Relaxed point defects in GaSi2As (R3m)

Each is one defect in a periodic cell, named by the atoms that it adds and removes. Nearby atoms may have rearranged, and its site needn't be the most stable one. Unless it was free, the lattice is the bulk crystal's, which may come from another functional.

One Ga vacancy (As16Ga15Si32, net moment 0.4 μB), relaxed in r2SCAN+rVV10:
63
Lattice="7.8153 -4.5122 -6.4229 0 9.0243 -6.4229 7.8153 4.5122 6.4229" pbc="T T T"
Si 7.815 4.512 -10.366
As 7.815 -0.019 -7.318
As 5.862 3.384 -7.33
As 9.769 3.384 -7.33
As 3.891 6.778 -7.318
As 7.815 6.768 -7.33
As 11.739 6.778 -7.318
Ga 7.815 2.246 -6.437
Ga 5.853 5.645 -6.437
Ga 9.778 5.645 -6.437
Si 5.85 -1.129 -4.042
Si 9.78 -1.129 -4.042
Si 3.894 2.248 -4.002
Si 11.737 2.248 -4.002
Si 7.815 2.255 -4.023
Si 1.948 5.631 -4.042
Si 5.86 5.641 -4.023
Si 9.77 5.641 -4.023
Si 13.683 5.631 -4.042
Si 3.913 9.034 -4.042
Si 7.815 9.041 -4.002
Si 11.718 9.034 -4.042
Si 7.815 -2.238 -3.3
Si 5.856 1.124 -3.274
Si 9.774 1.124 -3.274
Si 3.902 4.51 -3.274
Si 7.815 4.512 -3.271
Si 11.729 4.51 -3.274
Si 1.969 7.887 -3.3
Si 5.861 7.903 -3.274
Si 9.77 7.903 -3.274
Si 13.661 7.887 -3.3
Si 1.938 1.119 -3.186
As 5.841 1.126 -0.905
As 9.79 1.126 -0.905
As 3.896 4.495 -0.905
As 7.815 4.512 -0.9
As 11.735 4.495 -0.905
As 5.87 7.915 -0.905
As 9.76 7.915 -0.905
As 1.714 0.99 -0.825
As 13.916 0.99 -0.825
As 7.815 11.557 -0.825
Ga 3.819 0.036 -0.037
Ga 7.815 0.009 0.002
Ga 11.811 0.036 -0.037
Ga 1.941 3.29 -0.037
Ga 13.69 3.29 -0.037
Ga 5.857 3.381 0.002
Ga 9.774 3.381 0.002
Ga 3.916 6.764 0.002
Ga 7.815 6.774 0.002
Ga 11.715 6.764 0.002
Ga 5.937 10.211 -0.037
Ga 9.694 10.211 -0.037
Si 5.873 3.391 2.419
Si 9.758 3.391 2.419
Si 7.815 6.755 2.419
Si 3.912 2.259 3.158
Si 7.815 2.274 3.237
Si 11.718 2.259 3.158
Si 5.877 5.631 3.237
Si 7.815 9.019 3.158
